Relaxed structures: amorphous Ge21.5As14S64.5

A learned potential made each cell by melting and quenching, and set its density. DFT then relaxed only the atoms.

A cell of the glass (As12Ge17S52), relaxed in r2SCAN-D3:
81
Lattice="13.3945 0 0 0 13.3945 0 0 0 13.3945" pbc="T T T"
S 0.962 10.727 0.189
S 6.16 1.957 0.875
Ge 8.953 10.046 0.94
S 11.121 10.141 1.424
S 0.244 0.216 1.509
As 12.866 2.325 1.531
S 8.83 4.196 1.453
S 4.258 4.91 1.497
As 4.131 2.648 1.757
S 11.752 5.793 1.763
Ge 0.574 5.379 1.95
Ge 7.484 2.76 2.429
S 1.088 3.393 2.75
Ge 10.529 4.356 2.922
S 8.466 7.548 3.11
S 6.212 10.329 3.091
S 11.335 2.293 3.236
S 1.581 6.914 3.198
As 8.386 9.808 3.327
S 1.74 10.972 3.349
S 8.526 1.073 3.613
Ge 0.568 12.843 3.588
S 6.257 3.69 4.092
S 6.739 0.337 4.398
S 12.099 12.657 4.762
S 1.587 0.964 4.85
S 9.7 4.871 4.939
S 11.382 8.058 4.921
S 3.188 4.51 5.205
Ge 1.45 5.942 5.209
As 9.326 7.1 5.168
Ge 5.5 10.512 5.201
Ge 2.551 10.894 5.431
S 12.963 4.823 5.55
S 3.838 9.039 5.465
As 7.014 2.186 5.634
S 4.28 12.35 5.555
As 13.004 0.949 6.035
Ge 12.394 6.801 6.462
S 7.327 10.339 6.491
S 1.126 7.531 6.719
S 6.29 5.805 6.815
S 0.967 10.923 6.94
S 4.914 2.279 6.982
Ge 4.428 4.625 7.008
As 0.839 13.085 7.777
S 11.071 6.822 8.216
S 11.067 3.049 8.383
Ge 6.674 11.178 8.456
S 4.566 10.625 8.563
S 7.288 13.364 8.589
As 5.586 6.857 8.744
S 3.74 5.437 8.905
S 12.353 12.651 8.914
Ge 5.577 1.325 9.026
Ge 13.305 2.464 8.978
Ge 11.643 4.926 9.322
As 7.749 4.095 9.578
S 0.407 4.706 9.552
S 3.645 0.479 9.787
S 8.056 10.048 9.8
S 6.988 6.117 10.31
S 1.956 10.027 10.296
S 6.152 2.79 10.561
Ge 4.013 10.72 10.692
As 13.281 13.011 10.967
S 13.074 1.821 11.226
S 10.427 5.333 11.218
S 9.15 3.752 11.321
S 4.292 12.84 11.442
S 12.569 8.75 11.652
Ge 7.276 9.999 11.894
S 5.119 9.386 12.083
S 11.369 12.375 12.057
As 1.356 8.945 12.228
As 3.226 4.701 12.882
S 8.414 8.385 12.914
Ge 12.235 10.562 12.947
S 2.99 2.459 13.179
S 1.143 5.615 13.212
S 7.92 11.698 13.193

A cell of the glass (As10Ge17S50), relaxed in r2SCAN-D3:
77
Lattice="13.1727 0 0 0 13.1727 0 0 0 13.1727" pbc="T T T"
S 12.73 4.091 0.407
S 10.522 11.785 0.375
S 8.268 5.803 0.459
S 5.388 12.915 0.667
As 11.271 7.635 0.78
Ge 3.241 12.303 0.916
As 12.562 11.138 1.024
Ge 8.802 7.832 1.254
S 9.687 2.629 1.864
S 12.276 9.22 2.073
Ge 3.203 5.791 2.174
S 2.125 0.5 2.273
Ge 11.701 3.587 2.291
Ge 8.89 4.654 2.264
S 4.948 7.197 2.331
S 3.467 10.687 2.412
S 3.448 3.688 2.766
S 1.281 6.602 3.008
S 10.8 5.52 3.173
S 8.167 8.047 3.421
S 7.199 4.478 3.687
Ge 6.483 6.614 3.821
S 12.89 2.68 3.856
As 3.037 12.385 3.917
As 5.108 0.728 3.968
As 8.14 11.86 4.123
S 10.039 0.008 4.286
As 4.177 3.954 4.899
S 3.147 8.607 5.062
Ge 1.81 6.832 5.158
Ge 12.13 4.414 5.283
S 12.67 10.95 5.298
S 6.53 12.854 5.422
S 3.827 1.791 5.55
S 8.893 10.476 5.779
Ge 10.68 11.795 5.878
S 6.037 6.623 6.037
S 2.4 4.876 6.09
S 10.479 3.146 6.218
S 0.005 7.386 6.358
As 9.003 4.758 6.679
Ge 4.539 8.186 6.722
S 7.246 3.325 6.901
Ge 0.023 9.562 6.977
S 5.621 10.083 7.214
S 10.791 12.925 7.807
S 1.798 10.577 7.856
S 11.442 9.288 8.344
S 3.49 7.357 8.537
S 5.689 1.186 8.875
S 9.341 5.24 8.956
As 7.237 2.851 9.099
S 5.958 9.665 9.194
S 11.344 5.105 9.27
Ge 11.113 11.284 9.27
Ge 2.692 9.261 9.441
As 11.44 2.817 9.528
S 5.831 4.618 9.544
S 4.396 10.513 10.216
S 9.124 11.055 10.269
S 6.254 0.102 10.514
S 12.759 12.157 10.47
S 0.285 2.761 10.587
S 1.222 8.748 11.062
S 10.324 2.471 11.48
Ge 5.132 4.099 11.575
S 3.589 2.467 11.733
S 11.131 8.548 11.912
Ge 0.516 10.722 11.938
S 2.348 12.116 12.074
Ge 5.398 1.268 12.231
S 4.418 6.131 12.204
Ge 9.662 10.184 12.23
As 12.34 2.118 12.441
S 6.728 3.002 12.72
S 7.79 9.349 13.121
S 2.652 5.795 13.168

A cell of the glass (As12Ge17S52), relaxed in r2SCAN-D3:
81
Lattice="13.3945 0 0 0 13.3945 0 0 0 13.3945" pbc="T T T"
S 6.834 2.909 0.11
S 0.399 4.324 0.428
Ge 7.195 11.317 0.67
S 7.307 4.775 0.858
S 8.617 9.602 0.866
Ge 11.908 5.094 1.384
S 11.793 9.144 1.404
As 13.293 2.385 1.504
S 1.221 7.689 1.595
S 4.39 6.926 1.69
S 11.165 3.07 2.015
S 10.467 12.429 2.048
Ge 6.167 2.067 2.095
S 5.289 13.383 2.118
S 2.471 10.72 2.255
Ge 5.646 5.226 2.356
As 10.109 10.231 2.49
S 4.442 3.382 2.619
S 6.818 12.169 2.734
As 2.579 6.585 3.065
As 12.987 8.175 3.109
S 1.103 3.039 3.348
S 12.085 6.116 3.385
S 7.78 2.21 3.594
Ge 2.508 12.506 3.622
As 3.995 9.814 3.709
S 0.244 12.906 3.886
S 6.741 5.782 4.23
S 2.802 8.124 4.696
Ge 0.551 1.487 4.816
Ge 7.048 3.728 5.055
S 3.558 11.342 5.323
S 12.084 2.294 5.747
S 9.344 13.351 5.964
S 5.244 3.004 6.143
S 2.197 1.139 6.303
S 8.805 3.781 6.419
S 13.084 7.273 6.508
S 10.537 9.794 6.491
S 1.583 4.727 6.663
Ge 8.855 1.711 7.262
As 12.951 5.235 7.525
S 4.789 6.227 7.483
As 8.028 12.224 7.458
S 12.796 12.604 7.539
Ge 12.177 1.338 7.748
Ge 1.912 2.81 7.739
Ge 11.572 8.276 7.761
Ge 5.152 4.134 8.075
Ge 11.208 11.174 8.149
S 7.076 0.76 8.193
As 4.978 10.327 8.603
S 10.228 6.787 8.746
S 10.379 1.962 8.865
S 0.245 2.325 9.126
S 3.594 2.976 9.181
S 3.223 8.998 9.185
S 12.464 9.683 9.248
S 9.442 11.895 9.253
S 6.939 3.923 9.442
Ge 4.805 7.43 9.374
S 6.537 8.819 9.42
S 0.222 5.855 9.636
S 4.955 12.117 9.992
Ge 11.586 6.168 10.428
As 6.908 5.592 10.906
S 4.741 6.09 11.143
As 12.487 12.655 11.299
S 10.396 4.668 11.584
S 2.06 10.876 11.89
S 1.969 0.861 12.016
Ge 4.104 11.765 12.023
S 11.868 7.568 12.109
S 11.116 11.014 12.081
S 11.319 0.915 12.383
S 7.989 12.912 12.734
S 3.799 0.472 12.856
As 0.917 12.505 13.026
As 10.361 6.285 13.221
Ge 10.15 12.631 13.242
S 5.342 10.36 13.279

A cell of the glass (As10Ge17S50), relaxed in r2SCAN-D3:
77
Lattice="13.1727 0 0 0 13.1727 0 0 0 13.1727" pbc="T T T"
S 2.253 2.249 0.388
Ge 2.343 9.319 0.627
Ge 0.268 1.182 0.694
S 6.967 8.105 0.786
S 1.319 11.278 1.07
S 10.257 3.893 1.559
As 11.592 7.109 1.791
S 10.155 10.667 2.134
S 2.874 12.181 2.148
S 9.094 0.485 2.189
As 9.421 5.909 2.164
S 2.744 7.816 2.237
S 7.053 3.43 2.887
Ge 9.107 2.575 2.964
Ge 11.106 9.007 3.283
As 10.67 12.512 3.377
S 12.775 6.044 3.46
Ge 1.046 7.713 3.691
S 0.017 9.681 3.802
S 2.156 12.985 3.849
S 5.127 6.419 4.011
S 4.086 3.15 4.321
As 6.196 2.397 4.746
S 9.817 2.568 5.07
S 10.052 8.546 5.217
S 9.438 12.204 5.259
S 4.925 11.812 5.492
S 1.315 4.087 5.743
As 8.796 4.524 5.69
S 4.198 6.433 5.671
S 2.052 7.544 5.701
As 2.654 11.7 5.729
As 3.457 4.062 6.254
Ge 10.418 10.481 6.298
S 6.786 3.803 6.452
S 2.087 0.464 6.805
Ge 0.446 5.998 6.807
S 12.653 10.708 6.773
S 5.719 8.923 7.369
As 5.666 11.221 7.554
S 9.888 4.721 7.655
S 9.18 10.684 8.125
S 5.068 1.337 8.242
S 1.934 6.328 8.642
S 12.679 11.658 8.586
Ge 3.244 0.116 8.671
S 9.168 1.256 8.696
S 3.733 11.134 8.738
S 13.101 3.217 8.948
S 11.752 8.159 9.177
Ge 9.026 3.421 9.251
S 8.331 7.288 9.3
Ge 6.428 8.446 9.405
Ge 9.728 9.012 9.519
S 6.925 3.851 9.879
Ge 1.388 4.637 9.896
Ge 6.247 1.727 10.105
Ge 12.739 9.945 10.057
S 8.113 0.493 10.295
S 1.961 0.494 10.431
S 3.432 3.874 10.362
S 1.687 9.461 10.573
S 5.047 7.28 10.75
S 6.708 10.2 10.768
Ge 12.174 3.319 10.978
S 10.076 4.052 11.099
Ge 3.117 2.033 11.545
S 0.272 4.936 11.821
As 9.658 9.91 11.83
S 11.774 10.681 11.923
S 5.199 1.323 12.005
S 12.077 1.384 12.08
S 1.393 8.158 12.144
Ge 5.707 8.799 12.242
S 10.236 7.827 12.548
As 8.398 6.584 13.047
S 4.269 10.226 13.127

A cell of the glass (As12Ge17S52), relaxed in r2SCAN-D3:
81
Lattice="13.3945 0 0 0 13.3945 0 0 0 13.3945" pbc="T T T"
S 9.863 13.058 -0.001
Ge 5.486 8.489 0.094
S 1.18 8.817 0.072
S 7.62 7.855 0.333
Ge 8.928 9.678 0.336
Ge 12.911 10.606 0.349
Ge 5.326 4.923 0.727
Ge 11.299 1.127 0.867
S 10.295 3.094 0.899
S 10.948 9.196 1.015
S 5.008 12.496 1.152
S 3.312 4.308 1.437
Ge 2.811 12.556 1.44
Ge 2.271 9.052 1.934
S 7.872 10.929 1.878
S 2.003 1.137 2.055
S 4.554 8.936 2.062
As 13.231 6.665 2.175
S 6.881 5.244 2.262
S 10.248 6.103 2.434
Ge 3.663 2.492 2.677
Ge 11.191 4.086 2.667
S 12.244 0.537 2.793
S 5.752 1.78 2.788
S 13.378 4.4 2.805
S 1.895 11.098 2.867
As 9.619 11.34 3.241
S 1.534 7.519 3.433
S 11.561 7.134 3.626
S 8.756 0.028 3.76
Ge 10.658 1.014 4.297
As 6.006 5.857 4.262
S 10.356 3.201 4.545
S 7.847 7.059 4.844
Ge 5.565 2.437 4.927
S 3.413 3.043 4.85
As 7.104 9.224 5.131
S 9.197 10.109 5.125
S 3.424 9.461 5.358
S 6.843 4.132 5.537
S 2.583 13.204 5.584
S 6.129 0.688 6.2
S 11.361 0.358 6.304
S 12.777 7.218 6.631
Ge 2.677 11.224 6.555
As 12.5 2.265 6.85
S 3.18 8.075 6.861
Ge 4.148 0.283 7.141
S 0.632 10.609 7.189
S 6.918 9.144 7.405
Ge 1.068 8.466 7.475
As 6.153 6.981 7.555
S 10.882 3.64 7.758
S 4.093 11.721 8.208
S 3.734 2.037 8.417
S 7.772 5.846 8.647
As 12.139 7.29 8.764
S 10.764 9.045 8.815
S 13.132 1.487 8.934
S 4.93 7.139 9.479
S 0.767 7.785 9.594
Ge 11.495 2.773 9.705
As 10.806 5.816 10.412
As 3.253 1.268 10.495
As 6.542 6.042 10.614
S 9.817 1.819 10.749
As 5.866 3.56 10.818
S 5.191 0.076 10.959
S 12.366 4.4 11.041
Ge 10.868 9.348 11.05
S 3.653 3.387 11.227
S 12.627 10.58 11.402
As 11.029 13.349 11.466
S 8.931 10.323 11.557
S 5.281 9.991 11.802
S 11.224 7.306 12.02
Ge 4.447 11.971 12.453
S 12.782 0.941 12.601
S 2.235 12.175 12.696
S 4.522 6.583 12.758
S 6.586 3.499 12.957

A cell of the glass (As10Ge17S50), relaxed in r2SCAN-D3:
77
Lattice="13.1727 0 0 0 13.1727 0 0 0 13.1727" pbc="T T T"
Ge 2.065 3.298 0.017
S 0.46 1.743 0.12
Ge 8.474 12.506 0.32
S 4.129 2.642 0.504
As 10.371 3.318 0.521
As 5.312 10.115 0.479
Ge 11.438 12.033 0.584
S 1.398 5.137 1.122
S 10.743 5.54 1.104
S 9.721 10.734 1.084
S 3.005 12.534 1.351
S 7.304 0.359 1.714
S 1.982 8.71 1.667
Ge 1.14 0.495 1.817
As 4.038 1.183 2.269
S 12.517 12.542 2.498
S 4.435 5.99 2.588
S 5.359 9.565 2.665
Ge 3.718 8.119 2.896
As 6.517 6.196 3.331
S 2.085 1.78 3.36
S 6.581 4.025 3.734
As 8.817 3.406 3.849
S 11.794 2.373 4.339
S 0.045 5.887 4.383
S 9.681 5.322 4.757
S 6.393 12.068 4.915
S 2.93 8.388 4.967
S 10.238 12.306 5.061
Ge 11.696 4.473 5.189
Ge 10.478 1.249 5.808
S 8.49 2.264 5.789
S 6.175 6.763 5.829
S 3.062 4.749 5.872
Ge 8.313 11.707 6
Ge 3.92 6.782 6.132
S 8.599 9.471 6.276
Ge 1.014 5.559 6.382
S 5.153 1.988 6.465
S 0.389 12.013 6.675
As 6.452 9.005 6.751
Ge 5.838 13.069 6.818
S 12.458 4.497 7.299
S 1.66 2.14 7.447
As 12.749 10.205 7.843
S 11.208 1.392 7.91
S 1.372 7.21 7.878
S 4.041 12.346 7.924
S 7.786 12.746 7.9
Ge 0.139 0.584 8.003
Ge 3.682 1.384 8.062
S 3.433 7.292 8.237
S 6.53 7.923 8.727
As 5.774 3.915 9.157
S 11.179 11.042 9.277
S 7.97 3.299 9.364
S 1.143 10.061 9.485
S 6.067 9.637 9.767
S 4.552 2.122 9.974
S 0.495 0.402 10.188
Ge 12.967 11.491 10.528
S 9.306 6.41 10.997
S 1.993 4.201 11.132
S 5.866 5.142 11.076
Ge 8.016 4.567 11.212
As 7.831 9.744 11.276
S 12.812 7.123 11.563
S 11.382 3.581 11.657
S 7.261 11.876 11.651
S 3.336 7.285 11.948
Ge 11.142 5.741 12.113
Ge 1.491 6.054 12.263
S 10.347 0.368 12.573
S 13.084 10.978 12.668
S 6.774 8.561 12.938
As 2.922 9.3 12.889
S 8.163 3.408 13.101
